Relaxed structures: Pnma PdSi(111) on P-3m1 Ag2F(01-11)

3 cells of PdSi(111) on 7 of Ag2F(01-11), with [1-10] along [1-213]; the film is strained by −0.2% and −2.5% in the plane and +1.2% along its normal. The learned potential PET-MAD placed the film on the substrate, for up to three pairs of terminations. DFT then relaxed up to 6 Å on each side of the interface, with the rest of the substrate held and the rest of the film rigid, and the same atoms of each slab alone.

The interface (70 Ag, 35 F, 60 Pd and 60 Si atoms), relaxed in r2SCAN+rVV10:
225
Lattice="-1.4849 6.2661 0 -19.3038 -6.2661 0 0 0 38.4" pbc="T T F"
F -19.299 -2.117 7.414
F -16.33 -2.117 7.414
F -13.36 -2.117 7.414
F -10.39 -2.117 7.414
F -7.42 -2.117 7.414
F -5.935 4.149 7.414
F -2.966 4.149 7.414
Ag -17.825 -4.035 7.639
Ag -14.855 -4.035 7.639
Ag -17.819 -0.182 7.562
Ag -14.849 -0.182 7.562
Ag -11.879 -0.182 7.562
Ag -8.909 -0.182 7.562
Ag -5.939 -0.182 7.562
Ag -2.97 -0.182 7.562
Ag -13.37 2.232 7.639
Ag -10.4 2.231 7.639
Ag -7.431 2.232 7.639
Ag -4.461 2.232 7.639
Ag -1.491 2.232 7.639
Ag -1.485 6.084 7.562
Ag -19.303 -1.163 9.875
Ag -16.334 -1.163 9.875
Ag -13.364 -1.163 9.875
Ag -10.394 -1.163 9.875
Ag -7.424 -1.163 9.875
Ag -4.454 -1.163 9.875
Ag -2.969 5.103 9.875
Ag -19.31 -5.028 9.996
Ag -16.34 -5.028 9.996
F -17.814 -3.062 9.962
F -14.844 -3.062 9.962
F -11.874 -3.062 9.962
Ag -14.855 1.238 9.996
Ag -11.885 1.238 9.996
Ag -8.915 1.238 9.996
Ag -5.946 1.238 9.996
Ag -2.976 1.238 9.996
F -10.389 3.204 9.962
F -7.42 3.204 9.962
F -4.45 3.204 9.962
F -1.48 3.204 9.962
Ag -17.819 -2.204 12.224
Ag -14.849 -2.204 12.224
Ag -11.879 -2.204 12.224
Ag -8.909 -2.204 12.224
Ag -7.424 4.062 12.224
Ag -4.455 4.062 12.224
Ag -1.485 4.062 12.224
F -19.304 -4.155 12.286
F -16.334 -4.155 12.286
F -13.364 -4.155 12.286
Ag -19.304 0.161 12.348
Ag -16.334 0.161 12.348
Ag -13.364 0.161 12.348
Ag -10.394 0.161 12.348
Ag -7.424 0.161 12.348
Ag -4.455 0.161 12.348
Ag -1.485 0.161 12.348
F -11.879 2.111 12.286
F -8.909 2.111 12.286
F -5.94 2.111 12.286
F -2.97 2.111 12.286
Ag -16.298 -3.276 14.546
Ag -10.382 -3.326 14.501
Ag -5.968 3.053 14.506
F -17.829 -5.207 14.591
Ag -13.345 -3.301 14.644
Ag -19.325 -3.226 14.572
Ag -17.789 -0.899 14.647
Ag -8.888 -0.86 14.632
Ag -2.914 -0.789 14.589
F -13.339 0.984 14.632
Ag -2.969 3.071 14.592
Ag -1.533 5.466 14.646
Ag -11.828 -0.969 14.701
Ag -14.814 -0.936 14.718
Ag -6.004 -0.799 14.66
F -16.307 1.042 14.652
F -4.404 1.113 14.683
F -7.421 1.16 14.662
F -10.373 1.076 14.754
F -1.524 1.173 14.791
Ag -8.916 3.044 14.759
Ag -5.842 4.594 16.707
Ag -17.819 -4.36 16.824
Ag -9.953 -2.203 16.907
Ag -19.456 -1.732 16.898
F -8.661 -0.155 16.882
F -17.901 -0.018 16.896
Ag -13.297 1.744 16.924
Ag -4.514 2.164 16.922
Ag -14.845 -4.51 17.001
Ag -16.427 -1.978 17.008
F -11.852 -0.424 16.956
F -14.827 -0.098 16.954
F -5.77 0.162 16.994
Ag -3.017 4.492 16.997
F -0.193 0.155 17.083
Ag -10.417 1.447 17.152
Ag -7.447 1.85 17.187
Ag -1.403 2.159 17.239
Ag -13.502 -2.118 17.27
Ag -7.086 -1.917 17.35
F -3.096 0.221 18.014
Pd -18.346 -2.916 19.013
Pd -11.482 -2.859 19.011
Pd -6.008 3.354 19.018
Pd -15.5 -3.173 19.267
Pd -3.134 3.043 19.302
Pd -10.114 3.117 19.264
Si -3.202 0.664 19.643
Si -17.032 0.761 19.669
Si -10.142 0.77 19.681
Si -13.48 -2.45 20.131
Pd -14.921 -0.456 20.146
Pd -8.007 -0.471 20.138
Si -6.633 1.445 20.122
Si -13.535 1.481 20.118
Si -8.044 3.798 20.084
Si -1.082 3.795 20.054
Si -18.965 -4.812 20.178
Pd -2.536 5.767 20.197
Pd -19.018 -0.508 20.444
Pd -12.114 -0.478 20.469
Pd -5.186 -0.515 20.462
Si -16.946 -1.771 20.55
Si -10.047 -1.754 20.562
Si -4.591 4.479 20.572
Pd -4.591 2.029 21.432
Pd -16.915 -4.228 21.454
Pd -11.496 2.052 21.463
Pd -14.093 -4.391 21.615
Pd -8.668 1.87 21.588
Pd -1.721 1.857 21.584
Si -15.515 -0.532 22.446
Si -8.581 -0.53 22.449
Si -3.132 5.716 22.484
Pd -13.455 -1.805 22.673
Pd -6.53 -1.82 22.677
Pd -1.077 4.437 22.666
Si -18.972 -3.916 22.804
Si -12.039 -3.903 22.819
Si -18.961 0.14 22.841
Si -6.605 2.354 22.806
Si -5.104 0.146 22.85
Si -12.027 0.154 22.857
Pd -17.549 -1.924 23.003
Pd -10.621 -1.917 23.015
Pd -5.178 4.343 23.008
Si -15.469 -3.166 23.222
Si -10.028 3.096 23.221
Si -3.1 3.084 23.206
Pd -16.866 0.69 24.012
Pd -9.93 0.693 24.017
Pd -3.004 0.699 24.013
Pd -14.045 0.467 24.318
Pd -7.116 0.467 24.318
Pd -0.186 0.467 24.318
Si -13.92 -1.959 25.088
Si -6.991 -1.959 25.088
Si -1.546 4.307 25.088
Pd -18.791 -3.201 25.325
Pd -11.861 -3.201 25.325
Pd -6.417 3.065 25.325
Si -17.372 -5.306 25.494
Si -17.39 -1.209 25.485
Si -10.461 -1.209 25.485
Si -11.927 0.96 25.494
Si -4.998 0.96 25.494
Si -5.016 5.057 25.485
Pd -15.969 -3.316 25.66
Pd -10.524 2.95 25.66
Pd -3.595 2.95 25.66
Si -15.393 1.706 25.894
Si -8.464 1.706 25.894
Si -1.534 1.706 25.894
Pd -15.308 -0.715 26.663
Pd -8.378 -0.715 26.663
Pd -2.934 5.551 26.663
Pd -19.415 -0.911 26.922
Pd -12.486 -0.911 26.922
Pd -5.556 -0.911 26.922
Si -19.338 -3.33 27.745
Si -12.408 -3.33 27.745
Si -6.964 2.936 27.745
Pd -17.273 -4.546 27.863
Pd -11.828 1.72 27.863
Pd -4.898 1.72 27.863
Si -15.9 -2.574 28.204
Si -8.97 -2.574 28.204
Si -17.353 -0.41 28.164
Si -10.424 -0.41 28.164
Si -3.494 -0.41 28.164
Si -3.526 3.692 28.204
Pd -14.466 -4.683 28.259
Pd -9.022 1.583 28.259
Pd -2.092 1.583 28.259
Si -19.281 -5.896 28.502
Si -13.836 0.37 28.502
Si -6.907 0.37 28.502
Pd -13.768 -2.049 29.2
Pd -6.838 -2.049 29.2
Pd -1.394 4.217 29.2
Pd -17.904 -2.336 29.676
Pd -10.975 -2.336 29.676
Pd -5.53 3.93 29.676
Si -17.871 -4.66 30.368
Si -12.426 1.606 30.368
Si -5.497 1.606 30.368
Pd -17.33 0.275 30.527
Pd -10.4 0.276 30.527
Pd -3.471 0.275 30.527
Si -14.587 -3.972 30.794
Si -15.749 -1.834 30.799
Si -8.82 -1.834 30.799
Pd -14.532 0.324 30.763
Pd -7.603 0.324 30.763
Pd -0.673 0.324 30.763
Si -9.142 2.294 30.794
Si -2.212 2.294 30.794
Si -3.375 4.432 30.799
Si -19.383 -0.878 31.052
Si -12.454 -0.878 31.052
Si -5.524 -0.878 31.052

The strained slab of Pnma PdSi(111) alone (60 Pd and 60 Si atoms), relaxed in r2SCAN+rVV10:
120
Lattice="-1.4849 6.2661 0 -19.3038 -6.2661 0 0 0 25.6" pbc="T T F"
Pd -18.408 -2.886 6.772
Pd -11.478 -2.886 6.772
Pd -6.033 3.38 6.772
Pd -15.551 -3.191 7.064
Pd -10.107 3.075 7.064
Pd -3.177 3.075 7.063
Si -17.046 0.736 7.463
Si -10.117 0.736 7.463
Si -3.187 0.736 7.463
Si -13.5 -2.454 7.837
Si -8.056 3.812 7.837
Si -1.126 3.812 7.837
Si -19.008 -4.775 7.937
Pd -14.937 -0.471 7.936
Pd -8.007 -0.47 7.936
Si -13.563 1.491 7.937
Si -6.634 1.491 7.937
Pd -2.562 5.796 7.936
Pd -19.063 -0.477 8.211
Pd -12.133 -0.477 8.211
Pd -5.204 -0.477 8.211
Si -16.991 -1.749 8.284
Si -10.062 -1.749 8.284
Si -4.617 4.518 8.284
Pd -16.933 -4.226 9.226
Pd -11.488 2.04 9.226
Pd -4.559 2.04 9.226
Pd -14.091 -4.41 9.419
Pd -8.646 1.856 9.42
Pd -1.717 1.856 9.419
Si -15.527 -0.536 10.226
Si -8.597 -0.536 10.226
Si -1.667 -0.536 10.226
Pd -13.469 -1.815 10.418
Pd -6.539 -1.815 10.418
Pd -1.094 4.451 10.418
Si -18.962 -3.9 10.582
Si -12.033 -3.9 10.582
Si -18.965 0.143 10.603
Si -12.036 0.143 10.603
Si -5.106 0.143 10.603
Si -6.588 2.366 10.582
Pd -17.556 -1.919 10.756
Pd -10.626 -1.919 10.756
Pd -5.182 4.347 10.756
Si -15.476 -3.161 10.987
Si -10.032 3.105 10.987
Si -3.102 3.105 10.987
Pd -16.877 0.686 11.797
Pd -9.947 0.686 11.797
Pd -3.018 0.686 11.797
Pd -14.06 0.473 12.077
Pd -7.131 0.473 12.077
Pd -0.201 0.473 12.077
Si -13.935 -1.953 12.847
Si -7.006 -1.953 12.847
Si -1.561 4.313 12.847
Pd -18.806 -3.195 13.085
Pd -11.877 -3.195 13.085
Pd -6.432 3.071 13.085
Si -17.405 -1.203 13.245
Si -10.476 -1.203 13.245
Si -5.031 5.063 13.245
Si -17.387 -5.3 13.254
Si -11.943 0.967 13.254
Si -5.013 0.967 13.254
Pd -15.984 -3.31 13.419
Pd -10.539 2.956 13.419
Pd -3.61 2.957 13.419
Si -15.409 1.712 13.654
Si -8.479 1.712 13.654
Si -1.55 1.712 13.654
Pd -15.323 -0.709 14.423
Pd -8.393 -0.709 14.423
Pd -2.949 5.557 14.423
Pd -19.431 -0.905 14.681
Pd -12.501 -0.905 14.681
Pd -5.571 -0.905 14.681
Si -19.353 -3.324 15.504
Si -12.424 -3.324 15.504
Si -6.979 2.942 15.504
Pd -17.288 -4.54 15.622
Pd -11.843 1.726 15.622
Pd -4.913 1.726 15.622
Si -17.368 -0.404 15.924
Si -10.439 -0.404 15.924
Si -3.509 -0.404 15.924
Pd -14.481 -4.677 16.019
Si -15.915 -2.568 15.964
Si -8.986 -2.568 15.964
Pd -9.037 1.589 16.019
Pd -2.107 1.589 16.019
Si -3.541 3.698 15.964
Si -19.296 -5.89 16.262
Si -13.852 0.376 16.262
Si -6.922 0.376 16.262
Pd -13.783 -2.043 16.96
Pd -6.854 -2.043 16.96
Pd -1.409 4.223 16.96
Pd -17.92 -2.33 17.435
Pd -10.99 -2.33 17.435
Pd -5.545 3.936 17.435
Si -17.886 -4.654 18.128
Si -12.441 1.612 18.128
Si -5.512 1.612 18.128
Pd -17.345 0.281 18.286
Pd -10.416 0.281 18.286
Pd -3.486 0.281 18.286
Pd -14.547 0.33 18.522
Pd -7.618 0.33 18.522
Pd -0.688 0.33 18.522
Si -14.602 -3.966 18.553
Si -15.765 -1.828 18.558
Si -8.835 -1.828 18.558
Si -9.157 2.3 18.553
Si -2.228 2.3 18.553
Si -3.39 4.438 18.558
Si -19.398 -0.872 18.811
Si -12.469 -0.872 18.811
Si -5.539 -0.872 18.811
